Relaxed structures from a DFT study of Si (Fd-3m); under a constant hydrostatic pressure of 4 GPa, in tension along [100]

They can include metastable forms, forms that only their symmetry keeps from distorting, and reference structures, such as a clean host or a free molecule. Many lattices were held, and may come from another functional.

The crystal (Si), relaxed in r2SCAN with its tensile strain held at 1% and its other strains free, under a hydrostatic pressure of 4 GPa:
{"group": "I4_1/amd", "origin": 2, "cell": {"a": 3.787, "c": 5.425}, "sites": [["Si", "4b", 0, 0.25, 0.375]]}

The crystal (Si), relaxed in r2SCAN with its tensile strain held at 2.5% and its other strains free, under a hydrostatic pressure of 4 GPa:
{"group": "I4_1/amd", "origin": 2, "cell": {"a": 3.771, "c": 5.506}, "sites": [["Si", "4b", 0, 0.25, 0.375]]}

The crystal (Si), relaxed in r2SCAN with its tensile strain held at 5% and its other strains free, under a hydrostatic pressure of 4 GPa:
{"group": "I4_1/amd", "origin": 2, "cell": {"a": 3.747, "c": 5.64}, "sites": [["Si", "4b", 0, 0.25, 0.375]]}

The crystal (Si), relaxed in r2SCAN with its tensile strain held at 7.5% and its other strains free, under a hydrostatic pressure of 4 GPa:
{"group": "I4_1/amd", "origin": 2, "cell": {"a": 3.725, "c": 5.775}, "sites": [["Si", "4b", 0, 0.25, 0.375]]}

The crystal (Si), relaxed in r2SCAN with its tensile strain held at 10% and its other strains free, under a hydrostatic pressure of 4 GPa:
{"group": "I4_1/amd", "origin": 2, "cell": {"a": 3.705, "c": 5.909}, "sites": [["Si", "4b", 0, 0.25, 0.375]]}

The crystal (Si), relaxed in r2SCAN with its tensile strain held at 12.5% and its other strains free, under a hydrostatic pressure of 4 GPa:
{"group": "I4_1/amd", "origin": 2, "cell": {"a": 3.688, "c": 6.043}, "sites": [["Si", "4b", 0, 0.25, 0.375]]}

The crystal (Si), relaxed in r2SCAN with its tensile strain held at 15% and its other strains free, under a hydrostatic pressure of 4 GPa:
{"group": "I4_1/amd", "origin": 2, "cell": {"a": 3.672, "c": 6.177}, "sites": [["Si", "4b", 0, 0.25, 0.375]]}

The crystal (Si), relaxed in r2SCAN with its tensile strain held at 17.5% and its other strains free, under a hydrostatic pressure of 4 GPa:
{"group": "I4_1/amd", "origin": 2, "cell": {"a": 3.657, "c": 6.312}, "sites": [["Si", "4b", 0, 0.25, 0.375]]}

The crystal (Si), relaxed in r2SCAN with its tensile strain held at 20% and its other strains free, under a hydrostatic pressure of 4 GPa:
{"group": "I4_1/amd", "origin": 2, "cell": {"a": 3.643, "c": 6.446}, "sites": [["Si", "4b", 0, 0.25, 0.375]]}

The crystal (Si), relaxed in r2SCAN with its tensile strain held at 22.5% and its other strains free, under a hydrostatic pressure of 4 GPa:
{"group": "I4_1/amd", "origin": 2, "cell": {"a": 3.629, "c": 6.58}, "sites": [["Si", "4b", 0, 0.25, 0.375]]}

The crystal (Si), relaxed in r2SCAN with its tensile strain held at 27.5% and its other strains free, under a hydrostatic pressure of 4 GPa:
{"group": "I4_1/amd", "origin": 2, "cell": {"a": 3.546, "c": 6.849}, "sites": [["Si", "4b", 0, 0.25, 0.375]]}

The crystal (Si), relaxed in r2SCAN with its tensile strain held at 30% and its other strains free, under a hydrostatic pressure of 4 GPa:
{"group": "I4_1/amd", "origin": 2, "cell": {"a": 3.466, "c": 6.983}, "sites": [["Si", "4b", 0, 0.25, 0.375]]}

The crystal (Si), relaxed in r2SCAN with its tensile strain held at 25% and its other strains free, under a hydrostatic pressure of 4 GPa:
{"group": "I4_1/amd", "origin": 2, "cell": {"a": 3.595, "c": 6.715}, "sites": [["Si", "4b", 0, 0.25, 0.375]]}

The crystal (Si), relaxed in PBEsol with its tensile strain held at 1% and its other strains free, under a hydrostatic pressure of 4 GPa:
{"group": "I4_1/amd", "origin": 2, "cell": {"a": 3.782, "c": 5.419}, "sites": [["Si", "4b", 0, 0.25, 0.375]]}

The crystal (Si), relaxed in PBEsol with its tensile strain held at 2.5% and its other strains free, under a hydrostatic pressure of 4 GPa:
{"group": "I4_1/amd", "origin": 2, "cell": {"a": 3.765, "c": 5.499}, "sites": [["Si", "4b", 0, 0.25, 0.375]]}

The crystal (Si), relaxed in PBEsol with its tensile strain held at 5% and its other strains free, under a hydrostatic pressure of 4 GPa:
{"group": "I4_1/amd", "origin": 2, "cell": {"a": 3.739, "c": 5.633}, "sites": [["Si", "4b", 0, 0.25, 0.375]]}

The crystal (Si), relaxed in PBEsol with its tensile strain held at 7.5% and its other strains free, under a hydrostatic pressure of 4 GPa:
{"group": "I4_1/amd", "origin": 2, "cell": {"a": 3.714, "c": 5.768}, "sites": [["Si", "4b", 0, 0.25, 0.375]]}

The crystal (Si), relaxed in PBEsol with its tensile strain held at 10% and its other strains free, under a hydrostatic pressure of 4 GPa:
{"group": "I4_1/amd", "origin": 2, "cell": {"a": 3.692, "c": 5.902}, "sites": [["Si", "4b", 0, 0.25, 0.375]]}

The crystal (Si), relaxed in PBEsol with its tensile strain held at 12.5% and its other strains free, under a hydrostatic pressure of 4 GPa:
{"group": "I4_1/amd", "origin": 2, "cell": {"a": 3.67, "c": 6.036}, "sites": [["Si", "4b", 0, 0.25, 0.375]]}

The crystal (Si), relaxed in PBEsol with its tensile strain held at 15% and its other strains free, under a hydrostatic pressure of 4 GPa:
{"group": "I4_1/amd", "origin": 2, "cell": {"a": 3.65, "c": 6.17}, "sites": [["Si", "4b", 0, 0.25, 0.375]]}

The crystal (Si), relaxed in PBEsol with its tensile strain held at 17.5% and its other strains free, under a hydrostatic pressure of 4 GPa:
{"group": "I4_1/amd", "origin": 2, "cell": {"a": 3.631, "c": 6.304}, "sites": [["Si", "4b", 0, 0.25, 0.375]]}

The crystal (Si), relaxed in PBEsol with its tensile strain held at 20% and its other strains free, under a hydrostatic pressure of 4 GPa:
{"group": "I4_1/amd", "origin": 2, "cell": {"a": 3.607, "c": 6.438}, "sites": [["Si", "4b", 0, 0.25, 0.375]]}

The crystal (Si), relaxed in PBEsol with its tensile strain held at 25% and its other strains free, under a hydrostatic pressure of 4 GPa:
{"group": "I4_1/amd", "origin": 2, "cell": {"a": 3.506, "c": 6.707}, "sites": [["Si", "4b", 0, 0.25, 0.375]]}

The crystal (Si), relaxed in PBEsol with its tensile strain held at 23.75% and its other strains free, under a hydrostatic pressure of 4 GPa:
{"group": "I4_1/amd", "origin": 2, "cell": {"a": 3.543, "c": 6.639}, "sites": [["Si", "4b", 0, 0.25, 0.375]]}

The crystal (Si), relaxed in PBEsol with its tensile strain held at 22.5% and its other strains free, under a hydrostatic pressure of 4 GPa:
{"group": "I4_1/amd", "origin": 2, "cell": {"a": 3.567, "c": 6.572}, "sites": [["Si", "4b", 0, 0.25, 0.375]]}

The crystal (Si), relaxed in RPBE with its tensile strain held at 1% and its other strains free, under a hydrostatic pressure of 4 GPa:
{"group": "I4_1/amd", "origin": 2, "cell": {"a": 3.821, "c": 5.474}, "sites": [["Si", "4b", 0, 0.25, 0.375]]}

The crystal (Si), relaxed in RPBE with its tensile strain held at 2.5% and its other strains free, under a hydrostatic pressure of 4 GPa:
{"group": "I4_1/amd", "origin": 2, "cell": {"a": 3.805, "c": 5.555}, "sites": [["Si", "4b", 0, 0.25, 0.375]]}

The crystal (Si), relaxed in RPBE with its tensile strain held at 5% and its other strains free, under a hydrostatic pressure of 4 GPa:
{"group": "I4_1/amd", "origin": 2, "cell": {"a": 3.781, "c": 5.691}, "sites": [["Si", "4b", 0, 0.25, 0.375]]}

The crystal (Si), relaxed in RPBE with its tensile strain held at 7.5% and its other strains free, under a hydrostatic pressure of 4 GPa:
{"group": "I4_1/amd", "origin": 2, "cell": {"a": 3.758, "c": 5.826}, "sites": [["Si", "4b", 0, 0.25, 0.375]]}

The crystal (Si), relaxed in RPBE with its tensile strain held at 10% and its other strains free, under a hydrostatic pressure of 4 GPa:
{"group": "I4_1/amd", "origin": 2, "cell": {"a": 3.739, "c": 5.962}, "sites": [["Si", "4b", 0, 0.25, 0.375]]}

The crystal (Si), relaxed in RPBE with its tensile strain held at 12.5% and its other strains free, under a hydrostatic pressure of 4 GPa:
{"group": "I4_1/amd", "origin": 2, "cell": {"a": 3.721, "c": 6.097}, "sites": [["Si", "4b", 0, 0.25, 0.375]]}

The crystal (Si), relaxed in RPBE with its tensile strain held at 15% and its other strains free, under a hydrostatic pressure of 4 GPa:
{"group": "I4_1/amd", "origin": 2, "cell": {"a": 3.704, "c": 6.233}, "sites": [["Si", "4b", 0, 0.25, 0.375]]}

The crystal (Si), relaxed in RPBE with its tensile strain held at 17.5% and its other strains free, under a hydrostatic pressure of 4 GPa:
{"group": "I4_1/amd", "origin": 2, "cell": {"a": 3.689, "c": 6.368}, "sites": [["Si", "4b", 0, 0.25, 0.375]]}

The crystal (Si), relaxed in RPBE with its tensile strain held at 20% and its other strains free, under a hydrostatic pressure of 4 GPa:
{"group": "I4_1/amd", "origin": 2, "cell": {"a": 3.673, "c": 6.504}, "sites": [["Si", "4b", 0, 0.25, 0.375]]}

The crystal (Si), relaxed in RPBE with its tensile strain held at 22.5% and its other strains free, under a hydrostatic pressure of 4 GPa:
{"group": "I4_1/amd", "origin": 2, "cell": {"a": 3.651, "c": 6.639}, "sites": [["Si", "4b", 0, 0.25, 0.375]]}

The crystal (Si), relaxed in RPBE with its tensile strain held at 27.5% and its other strains free, under a hydrostatic pressure of 4 GPa:
{"group": "I4_1/amd", "origin": 2, "cell": {"a": 3.54, "c": 6.91}, "sites": [["Si", "4b", 0, 0.25, 0.375]]}

The crystal (Si), relaxed in RPBE with its tensile strain held at 26.25% and its other strains free, under a hydrostatic pressure of 4 GPa:
{"group": "I4_1/amd", "origin": 2, "cell": {"a": 3.584, "c": 6.843}, "sites": [["Si", "4b", 0, 0.25, 0.375]]}

The crystal (Si), relaxed in RPBE with its tensile strain held at 25% and its other strains free, under a hydrostatic pressure of 4 GPa:
{"group": "I4_1/amd", "origin": 2, "cell": {"a": 3.611, "c": 6.775}, "sites": [["Si", "4b", 0, 0.25, 0.375]]}
